Relaxed structures: I4/mcm Mo2B(211) on P63/m LaBr3(10-11)

2 cells of Mo2B(211) on 1 of LaBr3(10-11), with [11-3] along [1-210]; the film is strained by +1.3% and −2.1% in the plane and +0.3% along its normal. The learned potential PET-MAD placed the film on the substrate, for up to three pairs of terminations. DFT then relaxed up to 6 Å on each side of the interface, with the rest of the substrate held and the rest of the film rigid, and the same atoms of each slab alone.

The interface (24 B, 30 Br, 10 La and 48 Mo atoms), relaxed in r2SCAN+rVV10:
112
Lattice="7.973 0 0 3.9865 8.2501 0 0 0 44.8" pbc="T T F"
Br 10.121 4.457 6.78
Br 0.496 0.732 6.894
Br 6.814 5.677 7.46
La 4.009 6.221 8.299
La 7.998 3.104 8.747
Br 4.858 3.247 8.998
Br 6.678 0.307 9.795
Br 9.818 5.114 10.246
Br 2.068 1.53 10.474
Br 5.299 6.289 11.018
Br 7.13 3.329 11.741
La 3.988 3.618 11.946
La 7.973 0.472 12.566
Br 4.833 0.77 12.761
Br 10.698 6.058 13.522
Br 1.878 2.598 13.957
Br 6.095 7.286 14.325
Br 5.248 3.826 14.76
Br 7.126 0.864 15.52
La 3.986 1.163 15.715
La 3.986 6.251 16.345
Br 8.82 6.549 16.54
Br 2.725 3.587 17.301
Br 1.878 0.127 17.736
Br 6.095 4.815 18.104
Br 5.248 1.355 18.539
Br 11.113 6.643 19.299
La 7.973 6.941 19.494
La 3.99 3.75 20.113
Br 8.85 4.156 20.431
Br 2.634 1.098 21.133
Br 5.917 5.868 21.43
Br 6.049 2.361 21.864
Br 9.361 7.288 22.424
Br 3.126 4.205 23.075
La 8.203 4.834 23.534
La 3.911 1.267 23.934
Br 8.6 1.913 24.365
Br 6.068 6.996 24.449
Br 5.735 3.649 24.88
B 8.968 5.299 26.325
B 3.054 1.215 26.493
Mo 6.832 1.716 26.46
Mo 1.59 3.069 26.629
Mo 4.845 5.899 26.587
Mo 7.567 7.223 26.65
Mo 10.186 7.325 26.834
B 2.694 5.068 26.888
B 4.737 0.932 27.04
Mo 4.176 3.193 26.963
Mo 0.991 0.245 27.131
Mo 6.974 4.339 27.148
B 7.133 0.515 28.474
B 5.153 4.639 28.542
Mo 8.966 5.284 28.61
Mo 2.998 1.15 28.682
Mo 5.68 2.386 28.946
Mo 8.352 2.469 28.882
Mo 3.681 6.5 28.877
Mo 6.368 6.589 28.918
Mo 3.008 3.741 29.322
Mo 9.01 7.862 29.283
B 0.923 0.218 29.431
B 6.956 4.346 29.48
B 9.037 4.002 30.597
B 7.106 8.113 30.645
Mo 7.047 0.501 30.773
Mo 5.044 4.639 30.795
Mo 1.746 1.794 31.114
Mo 7.739 5.922 31.124
Mo 4.395 1.777 31.178
Mo 10.366 5.899 31.165
Mo 7.069 3.083 31.524
Mo 5.075 7.207 31.524
B 3.092 3.696 31.705
B 9.072 7.821 31.705
B 5.125 3.374 32.804
B 11.105 7.499 32.804
Mo 9.121 3.987 32.982
Mo 7.128 8.112 32.982
Mo 5.822 1.16 33.338
Mo 3.829 5.285 33.338
Mo 8.45 1.187 33.366
Mo 6.456 5.312 33.366
Mo 3.179 2.423 33.668
Mo 9.159 6.548 33.668
B 7.045 3.1 33.828
B 5.052 7.225 33.828
B 1.38 2.726 35.086
B 7.36 6.851 35.086
Mo 5.181 3.333 35.235
Mo 11.16 7.458 35.235
Mo 1.854 0.435 35.565
Mo 4.566 0.598 35.61
Mo 7.834 4.56 35.565
Mo 2.572 4.723 35.61
Mo 7.275 1.794 35.797
Mo 5.282 5.919 35.797
B 3.056 2.447 35.958
B 9.036 6.572 35.958
Mo 9.249 2.705 37.426
Mo 7.256 6.83 37.426
B 5.572 2.042 37.538
B 3.579 6.167 37.538
Mo 4.009 3.9 37.621
Mo 9.989 8.025 37.621
Mo 6.7 4.026 37.769
Mo 4.706 8.151 37.769
Mo 3.428 1.201 37.855
Mo 9.408 5.326 37.855
B 7.254 1.733 38.042
B 5.261 5.858 38.042

The slab of P63/m LaBr3(10-11) alone (30 Br and 10 La atoms), relaxed in r2SCAN+rVV10:
40
Lattice="7.973 0 0 3.9865 8.2501 0 0 0 32" pbc="T T F"
Br 10.121 4.457 6.753
Br 0.496 0.732 6.867
Br 6.814 5.677 7.432
La 4.009 6.221 8.272
La 7.998 3.104 8.719
Br 4.858 3.247 8.97
Br 6.678 0.307 9.767
Br 9.818 5.114 10.219
Br 2.068 1.53 10.446
Br 5.299 6.289 10.99
Br 7.13 3.329 11.714
La 3.988 3.618 11.918
La 7.973 0.472 12.539
Br 4.833 0.77 12.733
Br 10.698 6.058 13.494
Br 1.878 2.598 13.929
Br 6.095 7.286 14.297
Br 5.248 3.826 14.732
Br 7.126 0.864 15.493
La 3.986 1.163 15.688
La 3.986 6.251 16.317
Br 8.82 6.549 16.512
Br 2.725 3.587 17.273
Br 1.878 0.127 17.708
Br 6.095 4.815 18.076
Br 5.248 1.355 18.511
Br 11.113 6.643 19.272
La 7.973 6.941 19.466
La 3.983 3.804 20.102
Br 8.813 4.079 20.291
Br 2.672 1.125 21.015
Br 5.892 5.894 21.561
Br 6.127 2.303 21.777
Br 9.277 7.13 22.227
Br 3.111 4.184 23.045
La 7.939 4.323 23.283
La 3.965 1.211 23.738
Br 1.14 1.71 24.486
Br 7.44 6.712 25.105
Br 5.81 2.993 25.224

The strained slab of I4/mcm Mo2B(211) alone (24 B and 48 Mo atoms), relaxed in r2SCAN+rVV10:
72
Lattice="7.973 0 0 3.9865 8.2501 0 0 0 25.6" pbc="T T F"
B 2.935 1.145 6.96
B 8.914 5.27 6.96
Mo 6.77 1.723 7.182
Mo 4.777 5.848 7.182
Mo 1.518 3.024 7.273
Mo 7.498 7.149 7.273
B 4.619 0.896 7.408
Mo 4.155 3.142 7.407
B 2.626 5.021 7.408
Mo 10.134 7.266 7.407
Mo 0.964 0.206 7.588
Mo 6.944 4.331 7.588
B 7.143 0.477 9.053
B 5.15 4.602 9.053
Mo 2.975 1.125 9.238
Mo 8.954 5.25 9.238
Mo 5.659 2.334 9.415
Mo 3.666 6.459 9.415
Mo 8.345 2.464 9.498
Mo 6.352 6.589 9.498
Mo 3.025 3.724 9.804
Mo 9.005 7.849 9.804
B 0.908 0.195 9.944
B 6.888 4.32 9.944
B 9.117 3.966 11.199
B 7.124 8.091 11.199
Mo 7.041 0.492 11.335
Mo 5.047 4.617 11.335
Mo 1.757 1.77 11.665
Mo 4.399 1.756 11.72
Mo 7.737 5.895 11.665
Mo 10.379 5.881 11.72
Mo 7.069 3.069 12.071
Mo 5.076 7.194 12.071
B 3.093 3.683 12.252
B 9.073 7.808 12.252
B 5.126 3.361 13.351
B 11.106 7.486 13.351
Mo 9.122 3.974 13.529
Mo 7.129 8.099 13.529
Mo 5.823 1.147 13.885
Mo 8.45 1.174 13.913
Mo 3.83 5.272 13.885
Mo 6.457 5.299 13.913
Mo 3.18 2.41 14.215
Mo 9.159 6.535 14.215
B 7.046 3.087 14.375
B 5.053 7.212 14.375
B 1.381 2.713 15.633
B 7.361 6.838 15.633
Mo 5.181 3.319 15.782
Mo 11.161 7.445 15.782
Mo 1.855 0.422 16.112
Mo 7.835 4.547 16.112
Mo 4.566 0.585 16.157
Mo 2.573 4.71 16.157
Mo 7.276 1.781 16.344
Mo 5.283 5.906 16.344
B 3.057 2.434 16.505
B 9.037 6.559 16.505
Mo 9.25 2.692 17.973
Mo 7.257 6.817 17.973
B 5.573 2.029 18.085
B 3.58 6.154 18.085
Mo 4.01 3.887 18.168
Mo 9.99 8.012 18.168
Mo 6.701 4.013 18.316
Mo 4.707 8.137 18.316
Mo 3.429 1.188 18.401
Mo 9.409 5.313 18.401
B 7.255 1.72 18.589
B 5.262 5.845 18.589
